Relaxed structures: Pnma Ni2Si(001) on R-3c GaF3(10-14)

2 cells of Ni2Si(001) on 1 of GaF3(10-14), with [100] along [1-210]; the film is strained by −1.7% and −4.0% in the plane and +2.9% along its normal. The learned potential PET-MAD placed the film on the substrate, for up to three pairs of terminations. DFT then relaxed up to 6 Å on each side of the interface, with the rest of the substrate held and the rest of the film rigid, and the same atoms of each slab alone.

The interface (42 F, 14 Ga, 32 Ni and 16 Si atoms), relaxed in r2SCAN+rVV10:
104
Lattice="4.8291 0 0 0 7.1002 0 0 0 46.08" pbc="T T F"
F 3.912 1.962 6.828
F 0.884 5.488 6.793
Ga 4.777 1.603 8.282
Ga 0.054 5.149 8.272
F 0.667 3.361 8.38
F 4.177 6.912 8.378
F 1.535 1.047 9.118
F 3.299 4.604 9.119
F 3.895 1.953 9.901
F 0.94 5.499 9.889
Ga 2.387 1.333 10.815
F 1.767 3.12 10.839
Ga 2.441 4.882 10.816
F 3.059 6.668 10.841
F 0.863 0.761 11.745
F 3.971 4.313 11.74
F 3.293 1.643 12.459
F 1.536 5.193 12.459
Ga 0 1.063 13.401
F 0.657 2.838 13.401
Ga 0 4.613 13.401
F 4.172 6.388 13.401
F 1.536 0.483 14.343
F 3.293 4.033 14.343
F 3.951 1.377 15.048
F 0.879 4.927 15.048
Ga 2.415 0.797 15.99
F 1.757 2.572 15.99
Ga 2.415 4.347 15.99
F 3.072 6.122 15.99
F 0.879 0.217 16.932
F 3.951 3.767 16.932
F 3.293 1.111 17.636
F 1.536 4.661 17.636
Ga 0 0.531 18.579
F 0.657 2.306 18.579
Ga 0 4.081 18.579
F 4.172 5.856 18.579
F 3.313 3.51 19.526
F 1.507 7.056 19.541
F 3.915 0.838 20.203
F 0.899 4.391 20.215
Ga 2.375 0.29 21.175
F 1.77 2.079 21.153
Ga 2.451 3.837 21.158
F 3.05 5.625 21.17
F 3.962 3.25 22.144
F 0.859 6.84 22.171
F 3.309 0.675 22.766
F 1.572 4.189 22.796
F 4.178 5.269 23.64
F 0.696 1.799 23.654
Ga 4.729 0.029 23.826
Ga 0.098 3.573 23.769
F 2.003 6.404 24.381
F 2.966 2.965 24.536
Si 2.526 6.875 25.874
Si 2.221 3.282 25.972
Ni 4.74 6.977 26.208
Ni 0.092 3.353 26.325
Ni 1.626 1.469 27.095
Ni 1.606 5.169 27.085
Si 4.137 5.162 27.376
Si 4.181 1.561 27.512
Ni 2.995 3.352 28.12
Ni 2.955 6.88 28.267
Ni 0.528 6.873 28.735
Ni 0.59 3.316 28.774
Si 1.784 1.538 29.45
Si 1.782 5.112 29.44
Ni 4.041 1.562 29.843
Ni 4.046 5.084 29.8
Ni 2.398 3.328 30.7
Ni 2.402 6.871 30.733
Si 4.654 3.331 31.106
Si 4.664 6.867 31.079
Ni 1.05 1.548 31.807
Ni 1.05 5.099 31.807
Ni 3.465 1.55 32.335
Ni 3.465 5.1 32.335
Si 2.266 3.329 33.072
Si 2.266 6.879 33.072
Ni 4.816 3.317 33.422
Ni 4.816 6.867 33.422
Ni 1.558 1.548 34.308
Ni 1.558 5.099 34.308
Si 4.1 1.544 34.66
Si 4.1 5.094 34.66
Ni 2.888 3.32 35.407
Ni 2.888 6.87 35.407
Ni 0.474 3.32 35.905
Ni 0.474 6.871 35.905
Si 1.676 1.545 36.646
Si 1.676 5.095 36.646
Ni 3.956 1.545 36.965
Ni 3.956 5.095 36.965
Ni 2.319 3.32 37.891
Ni 2.319 6.87 37.891
Si 4.537 3.319 38.455
Si 4.537 6.869 38.455
Ni 0.98 1.544 38.853
Ni 0.98 5.094 38.853
Ni 3.341 1.543 39.286
Ni 3.341 5.093 39.286

The slab of R-3c GaF3(10-14) alone (42 F and 14 Ga atoms), relaxed in r2SCAN+rVV10:
56
Lattice="4.8291 0 0 0 7.1002 0 0 0 32" pbc="T T F"
F 3.912 1.962 6.824
F 0.884 5.488 6.789
Ga 4.777 1.603 8.277
Ga 0.054 5.149 8.268
F 0.667 3.361 8.375
F 4.177 6.912 8.373
F 1.535 1.047 9.114
F 3.299 4.604 9.114
F 3.895 1.953 9.896
F 0.94 5.499 9.884
Ga 2.387 1.333 10.811
F 1.767 3.12 10.835
Ga 2.441 4.882 10.811
F 3.059 6.668 10.837
F 0.863 0.761 11.74
F 3.971 4.313 11.735
F 3.293 1.643 12.454
F 1.536 5.193 12.454
Ga 0 1.063 13.396
F 0.657 2.838 13.396
Ga 0 4.613 13.396
F 4.172 6.388 13.396
F 1.536 0.483 14.338
F 3.293 4.033 14.338
F 3.951 1.377 15.043
F 0.879 4.927 15.043
Ga 2.415 0.797 15.985
F 1.757 2.572 15.985
Ga 2.415 4.347 15.985
F 3.072 6.122 15.985
F 0.879 0.217 16.927
F 3.951 3.767 16.927
F 3.293 1.111 17.632
F 1.536 4.661 17.632
Ga 0 0.531 18.574
F 0.657 2.306 18.574
Ga 0 4.081 18.574
F 4.172 5.856 18.574
F 3.289 3.516 19.512
F 1.539 7.066 19.516
F 3.969 0.84 20.233
F 0.861 4.392 20.232
F 1.771 2.04 21.135
F 3.059 5.59 21.137
Ga 2.438 0.276 21.159
Ga 2.393 3.826 21.157
F 3.901 3.199 22.071
F 0.934 6.758 22.087
F 3.287 0.559 22.86
F 1.546 4.108 22.858
F 0.67 1.789 23.588
F 4.174 5.339 23.581
Ga 0.042 0.008 23.7
Ga 4.786 3.552 23.687
F 3.966 3.218 25.169
F 0.808 6.782 25.211

The strained slab of Pnma Ni2Si(001) alone (32 Ni and 16 Si atoms), relaxed in r2SCAN+rVV10:
48
Lattice="4.8291 0 0 0 7.1002 0 0 0 26.88" pbc="T T F"
Si 2.515 3.324 6.724
Si 2.515 6.875 6.724
Ni 0.068 3.325 6.998
Ni 0.068 6.875 6.998
Ni 1.624 1.549 7.897
Ni 1.624 5.099 7.897
Si 4.137 1.549 8.137
Si 4.137 5.099 8.138
Ni 2.977 3.325 9.047
Ni 2.977 6.875 9.047
Ni 0.572 3.324 9.496
Ni 0.572 6.875 9.496
Si 1.789 1.549 10.242
Si 1.789 5.099 10.242
Ni 4.079 1.549 10.575
Ni 4.079 5.099 10.575
Ni 2.453 3.324 11.513
Ni 2.453 6.875 11.513
Si 4.716 3.324 11.851
Si 4.716 6.874 11.851
Ni 1.097 1.548 12.592
Ni 1.097 5.098 12.592
Ni 3.512 1.55 13.12
Ni 3.512 5.1 13.12
Si 2.313 3.328 13.857
Si 2.313 6.879 13.857
Ni 0.034 3.316 14.207
Ni 0.034 6.867 14.207
Ni 1.605 1.548 15.093
Ni 1.605 5.098 15.093
Si 4.147 1.543 15.445
Si 4.147 5.093 15.445
Ni 2.935 3.32 16.192
Ni 2.935 6.87 16.192
Ni 0.521 3.32 16.69
Ni 0.521 6.87 16.69
Si 1.723 1.545 17.431
Si 1.723 5.095 17.431
Ni 4.003 1.545 17.75
Ni 4.003 5.095 17.75
Ni 2.366 3.319 18.675
Ni 2.366 6.869 18.675
Si 4.584 3.318 19.24
Si 4.584 6.869 19.24
Ni 1.027 1.544 19.638
Ni 1.027 5.094 19.638
Ni 3.388 1.543 20.071
Ni 3.388 5.093 20.071

The interface (42 F, 14 Ga, 32 Ni and 16 Si atoms), relaxed in r2SCAN+rVV10:
104
Lattice="4.8291 0 0 0 7.1002 0 0 0 46.08" pbc="T T F"
F 0.884 5.488 6.722
F 3.912 1.962 6.757
Ga 4.777 1.603 8.211
Ga 0.054 5.149 8.201
F 0.667 3.361 8.308
F 4.177 6.912 8.307
F 1.535 1.047 9.047
F 3.299 4.604 9.047
F 3.895 1.953 9.83
F 0.94 5.499 9.818
Ga 2.387 1.333 10.744
Ga 2.441 4.882 10.745
F 1.767 3.12 10.768
F 3.059 6.668 10.77
F 0.863 0.761 11.674
F 3.971 4.313 11.668
F 3.293 1.643 12.387
F 1.536 5.193 12.387
Ga 0 1.063 13.329
F 0.657 2.838 13.329
Ga 0 4.613 13.329
F 4.172 6.388 13.329
F 1.536 0.483 14.271
F 3.293 4.033 14.271
F 3.951 1.377 14.976
F 0.879 4.927 14.976
Ga 2.415 0.797 15.918
F 1.757 2.572 15.918
Ga 2.415 4.347 15.918
F 3.072 6.122 15.918
F 0.879 0.217 16.86
F 3.951 3.767 16.86
F 3.293 1.111 17.565
F 1.536 4.661 17.565
Ga 0 0.531 18.507
F 0.657 2.306 18.507
Ga 0 4.081 18.507
F 4.172 5.856 18.507
F 3.301 3.516 19.444
F 1.502 7.074 19.489
F 3.923 0.857 20.133
F 0.887 4.4 20.144
Ga 2.399 0.315 21.115
F 1.764 2.095 21.101
Ga 2.442 3.852 21.078
F 3.037 5.638 21.068
F 3.973 3.252 22.027
F 0.908 6.914 22.154
F 3.333 0.7 22.709
F 1.582 4.193 22.726
F 4.149 5.332 23.43
Ga 0.04 3.667 23.649
F 0.65 1.879 23.75
Ga 4.749 0.07 23.782
F 2.982 2.845 24.447
F 2.094 6.331 24.404
Ni 0.301 2.885 25.995
Si 2.582 6.466 25.977
Ni 4.804 6.496 26.042
Si 2.613 2.916 26.09
Ni 1.44 4.747 27.034
Ni 1.507 1.087 27.062
Ni 3.806 4.621 27.159
Ni 3.86 1.224 27.27
Si 0.269 2.945 28.26
Si 0.294 6.458 28.277
Ni 2.685 6.457 28.508
Ni 2.618 2.928 28.554
Ni 1.055 1.148 29.495
Ni 1.079 4.692 29.511
Si 3.331 1.143 29.761
Si 3.353 4.693 29.764
Ni 4.515 2.916 30.562
Ni 4.52 6.469 30.558
Ni 2.11 2.914 31.096
Ni 2.113 6.468 31.074
Si 0.898 1.146 31.822
Si 0.898 4.696 31.822
Ni 3.448 1.133 32.172
Ni 3.448 4.684 32.172
Ni 0.213 2.908 33.073
Ni 0.213 6.458 33.073
Si 2.765 2.896 33.423
Si 2.765 6.446 33.423
Ni 1.566 1.124 34.157
Ni 1.566 4.674 34.157
Ni 3.986 1.125 34.653
Ni 3.986 4.675 34.653
Si 0.336 2.9 35.437
Si 0.336 6.45 35.437
Ni 2.637 2.899 35.738
Ni 2.637 6.449 35.738
Ni 1.052 1.125 36.647
Ni 1.052 4.675 36.647
Si 3.407 1.124 36.971
Si 3.407 4.674 36.971
Ni 4.61 2.899 37.904
Ni 4.61 6.449 37.904
Ni 2.175 2.899 38.184
Ni 2.175 6.449 38.184
Si 0.985 1.124 39.012
Si 0.985 4.674 39.012
Ni 3.485 1.124 39.203
Ni 3.485 4.674 39.203

The strained slab of Pnma Ni2Si(001) alone (32 Ni and 16 Si atoms), relaxed in r2SCAN+rVV10:
48
Lattice="4.8291 0 0 0 7.1002 0 0 0 26.88" pbc="T T F"
Ni 0.7 2.851 6.814
Ni 0.7 6.401 6.814
Si 3.222 2.852 7.021
Si 3.222 6.402 7.021
Ni 2.015 1.076 7.826
Ni 2.015 4.627 7.826
Ni 4.405 1.077 8.115
Ni 4.405 4.627 8.115
Si 0.822 2.852 9.047
Si 0.822 6.402 9.047
Ni 3.167 2.852 9.39
Ni 3.167 6.402 9.39
Ni 1.548 1.077 10.29
Ni 1.548 4.627 10.29
Si 3.824 1.076 10.629
Si 3.824 4.626 10.629
Ni 0.192 2.851 11.364
Ni 0.192 6.401 11.364
Ni 2.604 2.852 11.898
Ni 2.604 6.402 11.898
Si 1.401 1.081 12.642
Si 1.401 4.631 12.642
Ni 3.951 1.069 12.992
Ni 3.951 4.619 12.992
Ni 0.716 2.843 13.892
Ni 0.716 6.394 13.892
Si 3.267 2.831 14.243
Si 3.267 6.381 14.243
Ni 2.069 1.059 14.977
Ni 2.069 4.609 14.977
Ni 4.489 1.06 15.473
Ni 4.489 4.61 15.473
Si 0.839 2.835 16.257
Si 0.839 6.385 16.257
Ni 3.14 2.834 16.558
Ni 3.14 6.384 16.558
Ni 1.555 1.06 17.467
Ni 1.555 4.61 17.467
Si 3.91 1.059 17.791
Si 3.91 4.609 17.791
Ni 0.284 2.834 18.724
Ni 0.284 6.384 18.724
Ni 2.678 2.834 19.004
Ni 2.678 6.384 19.004
Si 1.487 1.059 19.832
Si 1.487 4.609 19.832
Ni 3.987 1.059 20.023
Ni 3.987 4.609 20.023

The interface (42 F, 14 Ga, 32 Ni and 16 Si atoms), relaxed in r2SCAN+rVV10:
104
Lattice="4.8291 0 0 0 7.1002 0 0 0 46.08" pbc="T T F"
F 0.884 5.488 6.542
F 3.912 1.962 6.577
Ga 4.777 1.603 8.03
Ga 0.054 5.149 8.021
F 0.667 3.361 8.128
F 4.177 6.912 8.126
F 1.535 1.047 8.867
F 3.299 4.604 8.867
F 3.895 1.953 9.649
F 0.94 5.499 9.637
Ga 2.387 1.333 10.564
F 1.767 3.12 10.587
Ga 2.441 4.882 10.564
F 3.059 6.668 10.59
F 0.863 0.761 11.493
F 3.971 4.313 11.488
F 3.293 1.643 12.207
F 1.536 5.193 12.207
Ga 0 1.063 13.149
F 0.657 2.838 13.149
Ga 0 4.613 13.149
F 4.172 6.388 13.149
F 1.536 0.483 14.091
F 3.293 4.033 14.091
F 3.951 1.377 14.796
F 0.879 4.927 14.796
Ga 2.415 0.797 15.738
F 1.757 2.572 15.738
Ga 2.415 4.347 15.738
F 3.072 6.122 15.738
F 0.879 0.217 16.68
F 3.951 3.767 16.68
F 3.293 1.111 17.385
F 1.536 4.661 17.385
Ga 0 0.531 18.327
F 0.657 2.306 18.327
Ga 0 4.081 18.327
F 4.172 5.856 18.327
F 3.248 3.52 19.183
F 1.484 7.08 19.371
F 3.906 0.842 19.958
F 0.853 4.424 19.961
Ga 2.403 3.834 20.82
F 1.76 2.071 20.942
F 3.055 5.593 20.934
Ga 2.436 0.291 21.017
F 4.012 3.19 21.588
F 0.97 6.913 22.072
F 1.587 4.117 22.507
F 3.449 0.621 22.589
Ga 4.798 3.499 23.201
F 4.378 5.262 23.501
F 0.764 1.925 23.712
Ga 0.064 0.047 23.804
F 3.302 3.051 24.16
F 1.745 6.633 24.541
Ni 3.275 6.841 25.747
Ni 3.238 3.252 26.077
Si 4.405 1.429 26.583
Si 4.358 5.091 26.624
Ni 1.85 1.469 27.001
Ni 1.845 5.085 26.966
Ni 0.265 3.27 27.801
Ni 0.264 6.818 27.871
Si 2.49 3.285 28.217
Si 2.545 6.821 28.195
Ni 3.739 1.505 28.957
Ni 3.741 5.048 28.975
Ni 1.311 1.508 29.493
Ni 1.313 5.044 29.483
Si 0.092 3.277 30.176
Si 0.096 6.828 30.199
Ni 2.667 3.28 30.56
Ni 2.652 6.829 30.559
Ni 4.293 1.506 31.466
Ni 4.295 5.051 31.469
Si 2.02 1.506 31.815
Si 2.02 5.056 31.815
Ni 0.822 3.277 32.55
Ni 0.822 6.828 32.55
Ni 3.235 3.279 33.08
Ni 3.235 6.829 33.08
Si 4.433 1.507 33.815
Si 4.433 5.057 33.815
Ni 1.883 1.494 34.165
Ni 1.883 5.045 34.165
Ni 0.299 3.277 35.059
Ni 0.299 6.827 35.059
Si 2.591 3.273 35.409
Si 2.591 6.823 35.409
Ni 3.791 1.5 36.152
Ni 3.791 5.05 36.152
Ni 1.382 1.499 36.62
Ni 1.382 5.049 36.62
Si 0.172 3.275 37.41
Si 0.172 6.825 37.41
Ni 2.737 3.275 37.77
Ni 2.737 6.825 37.77
Ni 4.28 1.5 38.642
Ni 4.28 5.05 38.642
Si 2 1.5 38.986
Si 2 5.051 38.986
Ni 0.833 3.276 39.581
Ni 0.833 6.826 39.581

The strained slab of Pnma Ni2Si(001) alone (32 Ni and 16 Si atoms), relaxed in r2SCAN+rVV10:
48
Lattice="4.8291 0 0 0 7.1002 0 0 0 26.88" pbc="T T F"
Ni 3.116 3.308 6.668
Ni 3.116 6.858 6.668
Si 4.335 1.532 7.162
Si 4.335 5.083 7.162
Ni 1.742 1.532 7.58
Ni 1.742 5.083 7.58
Ni 0.19 3.308 8.449
Ni 0.19 6.858 8.449
Si 2.441 3.307 8.828
Si 2.441 6.858 8.828
Ni 3.672 1.532 9.58
Ni 3.672 5.083 9.58
Ni 1.245 1.532 10.085
Ni 1.245 5.083 10.085
Si 0.016 3.307 10.798
Si 0.016 6.857 10.798
Ni 2.575 3.308 11.183
Ni 2.575 6.858 11.183
Ni 4.203 1.532 12.076
Ni 4.203 5.082 12.076
Si 1.928 1.533 12.436
Si 1.928 5.083 12.436
Ni 0.729 3.304 13.171
Ni 0.729 6.855 13.171
Ni 3.142 3.306 13.701
Ni 3.142 6.856 13.701
Si 4.34 1.534 14.437
Si 4.34 5.084 14.437
Ni 1.79 1.521 14.786
Ni 1.79 5.072 14.786
Ni 0.206 3.304 15.681
Ni 0.206 6.854 15.681
Si 2.498 3.3 16.031
Si 2.498 6.85 16.031
Ni 3.698 1.527 16.773
Ni 3.698 5.077 16.773
Ni 1.289 1.526 17.242
Ni 1.289 5.076 17.242
Si 0.08 3.302 18.031
Si 0.08 6.852 18.031
Ni 2.644 3.302 18.391
Ni 2.644 6.852 18.391
Ni 4.187 1.527 19.264
Ni 4.187 5.077 19.264
Si 1.907 1.528 19.607
Si 1.907 5.078 19.607
Ni 0.741 3.303 20.203
Ni 0.741 6.853 20.203
